Relaxed structures from a DFT study of a vacancy of C next to interstitial H in SiC (P63mc)

They can include metastable forms and reference structures, such as a clean host or a free molecule. Learned potentials proposed many of the starting structures, and made any amorphous part.

A periodic cell (C199HSi200, net moment 1 μB), relaxed in HSE06:
400
Lattice="15.3642 0 0 -7.6821 13.3058 0 0 0 20.1129" pbc="T T T"
Si 9.217 0.001 -0.002
Si 12.289 0.001 -0.001
Si -1.539 2.663 -0.001
Si 4.609 2.661 -0.002
Si 7.681 2.661 0
Si 10.753 2.662 -0.001
Si -3.074 5.323 -0.002
Si -0.001 5.324 -0.001
Si 3.073 5.322 -0.001
Si 6.146 5.322 0
Si 9.218 5.323 0
Si 1.537 7.983 -0.001
Si 4.61 7.983 -0.001
Si 7.682 7.984 -0.002
Si 3.071 10.645 -0.001
C 3.061 0.008 1.866
C 6.15 0.003 1.868
C 9.216 0 1.885
C 12.287 0.001 1.885
C 15.358 0.004 1.881
C 1.532 2.665 1.883
C 4.61 2.66 1.885
C 7.681 2.661 1.888
C 10.753 2.662 1.886
C 13.825 2.664 1.885
C -3.074 5.325 1.885
C -0.001 5.325 1.885
C 3.074 5.321 1.885
C 6.147 5.321 1.887
C 9.218 5.324 1.888
C -1.537 7.985 1.881
C 1.537 7.983 1.885
C 4.611 7.983 1.885
C 7.683 7.984 1.885
C 10.754 7.978 1.868
C -3.079 10.648 1.87
C -0.002 10.645 1.881
C 3.07 10.644 1.885
C 6.141 10.646 1.883
C 9.205 10.651 1.866
Si -0.004 1.777 2.512
Si 3.068 1.778 2.509
Si 6.145 1.77 2.515
Si 9.217 1.773 2.515
Si 12.289 1.775 2.514
Si -1.537 4.438 2.514
Si 1.535 4.438 2.513
Si 4.611 4.433 2.515
Si 7.684 4.434 2.517
Si 10.755 4.437 2.515
Si -3.073 7.1 2.511
Si 0 7.099 2.515
Si 3.075 7.095 2.514
Si 6.148 7.096 2.515
Si 9.222 7.099 2.515
Si -4.629 9.754 2.471
Si -1.539 9.759 2.5
Si 1.534 9.756 2.515
Si 4.606 9.757 2.513
Si 7.676 9.759 2.509
Si -6.152 12.422 2.503
Si -3.079 12.438 2.471
Si -0.003 12.417 2.511
Si 3.07 12.418 2.514
Si 6.141 12.42 2.512
C -4.647 9.753 4.342
C -3.087 12.454 4.342
C -0.005 1.779 4.405
C 3.066 1.781 4.401
C 6.145 1.76 4.413
C 9.218 1.77 4.407
C 12.289 1.776 4.406
C -1.537 4.44 4.406
C 1.536 4.44 4.405
C 4.614 4.43 4.408
C 7.688 4.432 4.411
C 10.758 4.438 4.407
C -3.069 7.106 4.405
C 0.001 7.102 4.407
C 3.079 7.093 4.405
C 6.153 7.095 4.408
C 9.231 7.104 4.413
C -1.549 9.765 4.402
C 1.532 9.754 4.407
C 4.605 9.755 4.405
C 7.673 9.76 4.401
C -6.155 12.424 4.397
C -0.006 12.411 4.405
C 3.068 12.416 4.406
C 6.139 12.42 4.405
Si -3.125 10.675 4.876
Si 3.061 0.008 5.014
Si 12.285 0.001 5.027
Si 15.356 0.005 5.025
Si -1.541 2.666 5.027
Si 1.532 2.667 5.026
Si 4.61 2.653 5.028
Si 7.68 2.652 5.029
Si 10.753 2.662 5.027
Si -3.071 5.331 5.027
Si 0.001 5.327 5.028
Si 3.078 5.318 5.027
Si 6.151 5.319 5.029
Si 9.225 5.329 5.029
Si -4.594 8.01 5.024
Si -1.535 7.99 5.034
Si 1.544 7.979 5.027
Si 4.615 7.981 5.027
Si 7.689 7.987 5.028
Si -0.005 10.64 5.034
Si 3.069 10.642 5.028
Si 6.138 10.646 5.026
Si 9.206 10.651 5.014
Si -1.552 13.279 5.024
Si 1.53 13.3 5.027
H -3.67 10.99 6.319
C 3.043 0.027 6.906
C 12.281 0.002 6.914
C 15.348 0.009 6.912
C 4.614 2.64 6.915
C 7.672 2.633 6.915
C 1.529 2.67 6.912
C 10.752 2.663 6.913
C 13.821 2.669 6.914
C -3.066 5.338 6.913
C 0.007 5.322 6.915
C 3.086 5.31 6.914
C 6.157 5.316 6.915
C 9.238 5.345 6.915
C -1.493 7.975 6.919
C 1.569 7.965 6.913
C 4.626 7.978 6.914
C 7.703 7.99 6.915
C -4.537 8.098 6.914
C 0.029 10.611 6.919
C 3.077 10.638 6.915
C 6.134 10.646 6.912
C 9.18 10.657 6.906
C -1.599 13.186 6.914
C 1.526 13.292 6.913
Si 7.652 0.831 7.543
Si 1.516 0.902 7.543
Si 4.596 0.856 7.545
Si 10.743 0.887 7.542
Si 13.815 0.895 7.542
Si 3.078 3.537 7.542
Si 6.145 3.537 7.542
Si 9.219 3.548 7.542
Si -0.003 3.553 7.543
Si 12.286 3.559 7.542
Si -1.524 6.213 7.547
Si 1.551 6.197 7.543
Si 4.62 6.203 7.542
Si 7.692 6.215 7.542
Si 10.788 6.263 7.543
Si 0.044 8.845 7.544
Si 3.091 8.864 7.543
Si 6.158 8.872 7.542
Si 9.239 8.897 7.545
Si 1.54 11.52 7.547
Si 4.604 11.532 7.543
Si 7.658 11.542 7.543
Si -2.924 8.993 7.602
Si -1.568 11.342 7.602
Si -4.694 11.58 7.563
C 1.531 0.89 9.435
C 4.607 0.877 9.437
C 7.675 0.875 9.432
C 10.749 0.887 9.434
C 13.822 0.89 9.434
C -0.001 3.549 9.435
C 3.075 3.543 9.434
C 6.146 3.544 9.433
C 9.217 3.549 9.432
C 12.289 3.553 9.434
C -1.53 6.211 9.439
C 1.544 6.204 9.436
C 4.615 6.206 9.434
C 7.686 6.211 9.433
C 10.762 6.222 9.432
C 0.014 8.862 9.44
C 3.081 8.867 9.436
C 6.152 8.871 9.434
C 9.226 8.878 9.437
C 1.539 11.525 9.439
C 4.608 11.532 9.435
C 7.676 11.535 9.435
C -3.053 8.87 9.478
C -4.621 11.539 9.455
C -1.526 11.515 9.478
Si 3.066 0.006 10.066
Si 12.287 0.001 10.055
Si 15.359 0.003 10.057
Si -1.539 2.664 10.055
Si 1.535 2.663 10.057
Si 4.611 2.654 10.055
Si 7.681 2.655 10.05
Si 10.753 2.662 10.054
Si -3.069 5.328 10.056
Si 0.005 5.322 10.058
Si 3.079 5.317 10.056
Si 6.15 5.32 10.054
Si 9.223 5.326 10.05
Si -4.601 7.99 10.061
Si -1.521 7.98 10.074
Si 1.548 7.977 10.06
Si 4.617 7.981 10.056
Si 7.689 7.986 10.055
Si -3.074 10.646 10.081
Si 0.011 10.633 10.074
Si 3.076 10.641 10.058
Si 6.144 10.645 10.057
Si 9.21 10.648 10.066
Si -1.538 13.295 10.061
Si 1.533 13.3 10.056
C -0.002 0.001 11.942
C 3.071 0.003 11.949
C 12.29 0 11.942
C -1.537 2.662 11.942
C 1.536 2.662 11.943
C 4.611 2.659 11.942
C 7.683 2.658 11.938
C 10.755 2.661 11.941
C -3.071 5.324 11.942
C 0.003 5.322 11.944
C 3.077 5.32 11.942
C 6.149 5.32 11.94
C 9.222 5.323 11.938
C -4.608 7.986 11.948
C 1.543 7.98 11.946
C 4.613 7.981 11.942
C 7.685 7.983 11.942
C 3.075 10.642 11.944
C 6.145 10.644 11.943
C 9.215 10.645 11.949
C -1.538 13.304 11.948
C 1.535 13.304 11.942
C -1.528 7.982 11.955
C -3.078 10.647 11.961
C 0.006 10.638 11.955
Si -0.001 1.776 12.57
Si 3.073 1.776 12.573
Si 6.147 1.772 12.571
Si 9.219 1.773 12.569
Si 12.291 1.774 12.57
Si -1.535 4.436 12.571
Si 1.539 4.435 12.572
Si 4.613 4.433 12.57
Si 7.685 4.433 12.566
Si 10.756 4.436 12.569
Si -3.071 7.098 12.574
Si 0.006 7.094 12.578
Si 3.078 7.093 12.572
Si 6.149 7.095 12.57
Si 9.22 7.096 12.571
Si -4.612 9.758 12.579
Si -1.536 9.757 12.579
Si 1.541 9.753 12.578
Si 4.611 9.756 12.572
Si 7.68 9.756 12.573
Si -6.148 12.42 12.573
Si -3.075 12.421 12.579
Si 0 12.416 12.574
Si 3.073 12.417 12.571
Si 6.144 12.419 12.57
C -0.001 1.775 14.462
C 3.073 1.776 14.464
C 6.146 1.775 14.463
C 9.219 1.773 14.461
C 12.291 1.774 14.462
C -1.536 4.436 14.463
C 1.538 4.436 14.463
C 4.611 4.435 14.462
C 7.684 4.434 14.459
C 10.756 4.435 14.461
C -3.072 7.097 14.465
C 0.003 7.095 14.468
C 3.075 7.095 14.464
C 6.147 7.095 14.462
C 9.218 7.096 14.463
C -4.612 9.757 14.468
C -1.536 9.757 14.468
C 1.539 9.755 14.468
C 4.609 9.756 14.463
C 7.68 9.757 14.464
C -6.147 12.42 14.464
C -3.074 12.421 14.468
C 0 12.418 14.465
C 3.073 12.418 14.463
C 6.144 12.419 14.462
Si -0.002 0.001 15.082
Si 3.071 0.002 15.084
Si 6.146 0.001 15.084
Si 9.219 0 15.083
Si 12.29 0 15.083
Si -1.537 2.662 15.083
Si 1.536 2.663 15.084
Si 4.61 2.662 15.084
Si 7.683 2.661 15.082
Si 10.755 2.661 15.083
Si -3.072 5.322 15.083
Si 0.001 5.322 15.085
Si 3.075 5.321 15.084
Si 6.147 5.321 15.082
Si 9.219 5.322 15.082
Si -4.61 7.983 15.084
Si -1.535 7.983 15.085
Si 1.539 7.982 15.087
Si 4.611 7.982 15.084
Si 7.682 7.982 15.084
Si -3.074 10.645 15.085
Si 0.001 10.644 15.085
Si 3.074 10.644 15.085
Si 6.144 10.644 15.084
Si 9.216 10.645 15.084
C 3.071 0.002 16.969
C 6.146 0.001 16.969
C 9.219 0 16.969
C 12.29 0 16.969
C 15.361 0.002 16.967
C -1.538 2.662 16.969
C 1.535 2.663 16.969
C 4.609 2.662 16.969
C 7.682 2.662 16.968
C 10.754 2.662 16.97
C -3.073 5.322 16.969
C 0 5.322 16.971
C 3.073 5.322 16.971
C 6.146 5.322 16.969
C 9.218 5.322 16.968
C -4.61 7.983 16.969
C -1.536 7.983 16.97
C 1.538 7.983 16.972
C 4.61 7.983 16.971
C 7.681 7.983 16.969
C -3.074 10.645 16.969
C 0.001 10.644 16.97
C 3.073 10.644 16.971
C 6.143 10.645 16.969
C 9.216 10.646 16.969
Si 1.533 0.889 17.595
Si 4.609 0.888 17.595
Si 7.683 0.888 17.596
Si 10.754 0.888 17.598
Si 13.826 0.888 17.597
Si -0.001 3.549 17.599
Si 3.073 3.548 17.598
Si 6.146 3.548 17.598
Si 9.218 3.549 17.599
Si 12.29 3.549 17.598
Si -1.537 6.209 17.598
Si 1.537 6.209 17.6
Si 4.61 6.209 17.599
Si 7.682 6.209 17.598
Si 10.754 6.208 17.596
Si -3.073 8.87 17.595
Si 0.001 8.87 17.598
Si 3.074 8.87 17.6
Si 6.146 8.871 17.598
Si 9.217 8.87 17.595
Si -4.611 11.533 17.594
Si -1.536 11.532 17.595
Si 1.536 11.532 17.598
Si 4.608 11.532 17.599
Si 7.679 11.534 17.595
C 1.53 0.891 19.484
C 4.608 0.888 19.486
C 7.684 0.889 19.486
C 10.753 0.888 19.49
C 13.824 0.889 19.489
C -0.002 3.55 19.49
C 3.072 3.548 19.491
C 6.145 3.548 19.491
C 9.217 3.549 19.491
C 12.289 3.549 19.49
C -1.537 6.21 19.49
C 1.537 6.209 19.492
C 4.61 6.209 19.491
C 7.682 6.209 19.491
C 10.754 6.206 19.486
C -3.074 8.87 19.485
C 0 8.87 19.49
C 3.073 8.87 19.492
C 6.145 8.871 19.491
C 9.217 8.871 19.486
C -4.613 11.534 19.483
C -1.536 11.532 19.485
C 1.536 11.532 19.49
C 4.607 11.533 19.49
C 7.676 11.535 19.484
Si 3.066 0.004 20.098
Si 6.148 0.003 20.1
Si 15.36 0.003 20.108
Si 1.534 2.663 20.11
Si -1.537 7.984 20.108
Si 10.754 7.98 20.1
Si -3.075 10.646 20.099
Si -0.001 10.645 20.108
Si 6.143 10.646 20.11
Si 9.211 10.648 20.098

A periodic cell (C199HSi200, charge +3), relaxed in DD-r2SCAN (15.1% exact exchange):
400
Lattice="15.3472 0 0 -7.6736 13.2911 0 0 0 20.0951" pbc="T T T"
C 0 0 1.884
C 3.068 -0.001 1.883
C 12.278 -0.001 1.883
C -1.534 2.659 1.883
C 1.533 2.659 1.883
C 4.595 2.66 1.876
C 7.673 2.658 1.91
C 10.752 2.66 1.876
C -3.068 5.317 1.881
C 0 5.317 1.883
C 3.067 5.317 1.881
C 6.132 5.323 1.877
C 9.215 5.323 1.877
C -4.603 7.975 1.883
C -1.534 7.975 1.883
C 1.534 7.975 1.883
C 4.603 7.975 1.883
C 7.673 7.975 1.884
C -6.139 10.633 1.884
C -3.07 10.631 1.883
C 0 10.631 1.881
C 3.069 10.631 1.883
C 6.139 10.633 1.884
C -1.538 13.282 1.876
C 1.537 13.282 1.876
Si 0 1.77 2.506
Si 3.058 1.768 2.503
Si 6.105 1.752 2.453
Si 9.242 1.752 2.453
Si 12.288 1.768 2.503
Si -1.532 4.431 2.505
Si 1.531 4.431 2.505
Si 4.595 4.435 2.496
Si 10.752 4.435 2.496
Si 7.673 4.468 2.453
Si -3.067 7.091 2.506
Si 0 7.089 2.507
Si 3.067 7.091 2.506
Si 6.136 7.099 2.504
Si 9.21 7.099 2.504
Si -4.606 9.748 2.507
Si -1.536 9.744 2.506
Si 1.535 9.744 2.506
Si 4.605 9.748 2.507
Si 7.673 9.749 2.508
Si -6.142 12.403 2.508
Si -3.078 12.398 2.504
Si 0 12.396 2.498
Si 3.077 12.398 2.504
Si 6.141 12.403 2.508
C 0 1.771 4.401
C 3.071 1.772 4.402
C 6.12 1.762 4.393
C 9.226 1.762 4.393
C 12.276 1.772 4.402
C -1.534 4.43 4.401
C 1.534 4.43 4.401
C 4.601 4.432 4.396
C 7.673 4.449 4.394
C 10.746 4.432 4.396
C -3.069 7.089 4.401
C 0 7.089 4.401
C 3.069 7.089 4.401
C 6.139 7.085 4.402
C 9.207 7.085 4.402
C -4.605 9.747 4.401
C -1.535 9.747 4.401
C 1.535 9.747 4.401
C 4.605 9.747 4.401
C 7.673 9.744 4.403
C -6.138 12.405 4.403
C -3.068 12.407 4.402
C 0 12.404 4.397
C 3.068 12.407 4.402
C 6.138 12.405 4.403
Si 7.673 2.656 4.538
Si -1.53 2.659 5.015
Si 1.529 2.659 5.015
Si 4.586 2.672 5.002
Si 10.761 2.672 5.002
Si -3.059 5.323 5.015
Si 0 5.319 5.019
Si 3.058 5.323 5.015
Si 6.118 5.323 5.001
Si 9.229 5.323 5.002
Si -4.601 7.978 5.015
Si -1.533 7.975 5.02
Si 1.532 7.975 5.02
Si 4.6 7.978 5.015
Si 7.673 7.977 5.021
Si -6.14 10.633 5.022
Si -3.07 10.629 5.017
Si 0 10.623 5.017
Si 3.07 10.629 5.017
Si 6.139 10.633 5.022
Si -7.674 13.289 5.021
Si -4.607 13.288 5.021
Si -1.532 13.27 5.008
Si 1.532 13.27 5.008
Si 4.607 13.288 5.021
C 3.071 0.001 6.907
C 6.137 0.019 6.898
C 9.21 0.019 6.898
C 12.276 0.001 6.907
C 4.61 2.647 6.896
C 10.737 2.647 6.896
C 1.533 2.653 6.903
C 13.814 2.653 6.903
C -3.068 5.316 6.906
C 0 5.316 6.906
C 3.068 5.316 6.906
C 6.156 5.307 6.896
C 9.19 5.306 6.896
C -1.535 7.976 6.906
C 1.534 7.976 6.906
C 4.608 7.977 6.903
C 7.673 7.969 6.908
C 10.738 7.976 6.903
C -6.14 10.632 6.907
C -3.072 10.637 6.904
C 0 10.636 6.905
C 3.072 10.637 6.904
C 6.139 10.632 6.907
C -7.674 13.29 6.907
H 7.676 2.459 7.134
Si 1.53 0.88 7.541
Si 13.817 0.88 7.541
Si 0 3.549 7.541
Si 3.031 3.557 7.548
Si 12.315 3.557 7.548
Si -1.527 6.208 7.54
Si 1.526 6.209 7.54
Si 4.573 6.225 7.548
Si 10.773 6.225 7.548
Si -3.064 8.861 7.541
Si 0 8.857 7.539
Si 3.064 8.861 7.541
Si 6.141 8.866 7.542
Si 9.206 8.866 7.541
Si -4.61 11.517 7.541
Si -1.537 11.497 7.545
Si 1.537 11.497 7.545
Si 4.609 11.517 7.541
Si 7.673 11.518 7.539
Si 7.674 0.741 7.6
Si 4.588 0.873 7.554
Si 10.758 0.873 7.553
Si 5.915 3.664 7.633
Si 9.43 3.663 7.633
Si 7.673 6.219 7.557
C 1.534 0.886 9.427
C 4.601 0.885 9.431
C 7.673 0.887 9.43
C 10.745 0.885 9.431
C 13.813 0.886 9.427
C 0 3.545 9.426
C 3.068 3.544 9.428
C 6.134 3.546 9.431
C 9.213 3.546 9.431
C 12.279 3.544 9.428
C -1.535 6.203 9.426
C 1.534 6.203 9.426
C 4.604 6.203 9.428
C 7.673 6.205 9.432
C 10.743 6.203 9.428
C -3.069 8.862 9.426
C 0 8.862 9.426
C 3.068 8.862 9.426
C 6.138 8.861 9.427
C 9.208 8.861 9.427
C -4.605 11.519 9.427
C -1.535 11.521 9.426
C 1.534 11.521 9.426
C 4.604 11.519 9.427
C 7.673 11.519 9.427
Si 4.578 2.641 10.073
Si 10.769 2.641 10.073
Si -1.527 2.654 10.057
Si 1.527 2.654 10.057
Si 7.673 2.655 10.06
Si -3.063 5.32 10.06
Si 0 5.318 10.055
Si 3.062 5.32 10.06
Si 6.139 5.346 10.073
Si 9.208 5.345 10.073
Si -4.603 7.984 10.056
Si -1.534 7.976 10.054
Si 1.533 7.976 10.054
Si 4.603 7.984 10.056
Si 7.673 7.989 10.058
Si -6.141 10.635 10.054
Si -3.074 10.631 10.055
Si 0 10.629 10.057
Si 3.074 10.631 10.055
Si 6.141 10.635 10.054
Si -4.615 13.284 10.058
Si -1.553 13.281 10.067
Si 1.552 13.281 10.067
Si 4.615 13.284 10.058
Si 7.673 13.288 10.054
C 0 0 11.933
C 3.069 0 11.934
C 6.139 0.001 11.934
C 9.207 0.001 11.935
C 12.278 0 11.934
C -1.535 2.659 11.933
C 1.534 2.659 11.933
C 4.604 2.659 11.936
C 7.673 2.661 11.922
C 10.743 2.659 11.936
C -3.069 5.317 11.933
C 0 5.317 11.932
C 3.069 5.317 11.933
C 6.138 5.316 11.936
C 9.209 5.316 11.936
C -4.604 7.975 11.933
C -1.535 7.975 11.932
C 1.534 7.975 11.932
C 4.603 7.975 11.933
C 7.673 7.975 11.934
C -6.139 10.633 11.933
C -3.069 10.634 11.932
C 0 10.633 11.932
C 3.069 10.634 11.932
C 6.139 10.633 11.933
Si 0 1.771 12.566
Si 3.063 1.769 12.569
Si 6.136 1.771 12.568
Si 9.21 1.771 12.568
Si 12.284 1.769 12.569
Si -1.533 4.431 12.566
Si 1.532 4.431 12.566
Si 4.599 4.433 12.569
Si 7.673 4.434 12.569
Si 10.748 4.433 12.569
Si -3.068 7.091 12.566
Si 0 7.089 12.565
Si 3.067 7.091 12.566
Si 6.137 7.096 12.569
Si 9.209 7.096 12.569
Si -4.605 9.749 12.566
Si -1.535 9.746 12.565
Si 1.535 9.746 12.565
Si 4.605 9.749 12.566
Si 7.673 9.75 12.566
Si -6.141 12.404 12.566
Si -3.074 12.402 12.568
Si 0 12.401 12.568
Si 3.073 12.402 12.568
Si 6.141 12.404 12.566
C 6.14 1.773 14.45
C 9.207 1.773 14.45
C 0 1.772 14.451
C 3.069 1.772 14.452
C 12.277 1.772 14.452
C -1.535 4.431 14.451
C 1.534 4.431 14.451
C 4.604 4.431 14.451
C 7.673 4.43 14.45
C 10.743 4.431 14.451
C -3.07 7.089 14.451
C 0 7.089 14.451
C 3.069 7.089 14.451
C 6.138 7.089 14.452
C 9.208 7.089 14.452
C -4.604 9.747 14.451
C -1.535 9.747 14.45
C 1.534 9.747 14.45
C 4.604 9.747 14.451
C 7.673 9.747 14.452
C -6.139 12.405 14.452
C -3.069 12.406 14.451
C 0 12.405 14.451
C 3.069 12.406 14.451
C 6.139 12.405 14.452
Si 0 0 15.074
Si 3.068 -0.001 15.074
Si 6.139 -0.001 15.073
Si 9.208 -0.001 15.073
Si 12.279 -0.001 15.074
Si -1.534 2.659 15.073
Si 1.533 2.659 15.073
Si 4.603 2.659 15.073
Si 7.673 2.659 15.074
Si 10.744 2.659 15.073
Si -3.068 5.318 15.073
Si 0 5.317 15.073
Si 3.067 5.318 15.073
Si 6.137 5.318 15.073
Si 9.209 5.318 15.073
Si -4.603 7.976 15.073
Si -1.534 7.975 15.073
Si 1.534 7.975 15.073
Si 4.603 7.976 15.073
Si 7.673 7.977 15.074
Si -6.139 10.633 15.074
Si -3.07 10.632 15.073
Si 0 10.631 15.072
Si 3.069 10.632 15.073
Si 6.139 10.633 15.074
C 0 0 16.956
C 3.069 0 16.956
C 6.139 0 16.956
C 9.208 0 16.956
C 12.278 0 16.956
C -1.535 2.658 16.955
C 1.534 2.658 16.955
C 4.604 2.658 16.956
C 7.673 2.658 16.956
C 10.743 2.658 16.956
C -3.069 5.317 16.955
C 0 5.317 16.955
C 3.069 5.317 16.955
C 6.139 5.317 16.956
C 9.208 5.316 16.956
C -4.604 7.975 16.955
C -1.535 7.975 16.955
C 1.534 7.975 16.955
C 4.604 7.975 16.955
C 7.673 7.975 16.956
C -6.139 10.633 16.956
C -3.07 10.633 16.955
C 0 10.633 16.955
C 3.07 10.633 16.955
C 6.139 10.633 16.956
Si 1.534 0.886 17.582
Si 4.602 0.885 17.579
Si 7.673 0.885 17.578
Si 10.745 0.885 17.579
Si 13.813 0.886 17.582
Si 0 3.545 17.582
Si 3.067 3.545 17.579
Si 6.138 3.545 17.579
Si 9.209 3.545 17.579
Si 12.28 3.545 17.579
Si -1.534 6.203 17.581
Si 1.533 6.203 17.581
Si 4.602 6.204 17.579
Si 7.673 6.205 17.579
Si 10.745 6.204 17.579
Si -3.069 8.861 17.582
Si 0 8.86 17.581
Si 3.069 8.861 17.582
Si 6.138 8.862 17.582
Si 9.208 8.862 17.582
Si -4.605 11.518 17.582
Si -1.535 11.517 17.579
Si 1.535 11.517 17.579
Si 4.604 11.518 17.582
Si 7.673 11.519 17.583
C 1.534 0.886 19.474
C 4.603 0.885 19.472
C 7.673 0.886 19.476
C 10.744 0.885 19.472
C 13.813 0.886 19.474
C 0 3.545 19.473
C 3.067 3.546 19.471
C 6.139 3.544 19.476
C 9.208 3.544 19.477
C 12.28 3.546 19.471
C -1.534 6.203 19.473
C 1.534 6.203 19.473
C 4.602 6.204 19.471
C 7.673 6.204 19.472
C 10.745 6.204 19.471
C -3.069 8.861 19.473
C 0 8.86 19.473
C 3.069 8.861 19.473
C 6.138 8.861 19.474
C 9.208 8.861 19.474
C -4.605 11.519 19.474
C -1.535 11.517 19.471
C 1.534 11.517 19.471
C 4.604 11.519 19.474
C 7.673 11.519 19.474
Si 0 -0.001 20.091
Si -1.533 2.657 20.088
Si 1.532 2.657 20.088
Si 4.597 2.658 20.077
Si 7.673 2.658 20.075
Si 10.75 2.658 20.077
Si -3.067 5.318 20.086
Si 0 5.317 20.089
Si 3.066 5.318 20.086
Si 6.135 5.322 20.077
Si 9.211 5.322 20.077
Si -4.604 7.977 20.089
Si -1.535 7.975 20.09
Si 1.534 7.975 20.09
Si 4.603 7.977 20.089
Si 7.673 7.978 20.088
Si -6.14 10.633 20.091
Si -3.071 10.631 20.089
Si 0 10.63 20.087
Si 3.071 10.631 20.089
Si 6.139 10.633 20.091
Si -4.608 13.289 20.088
Si -1.539 13.285 20.077
Si 1.538 13.285 20.077
Si 4.607 13.289 20.088
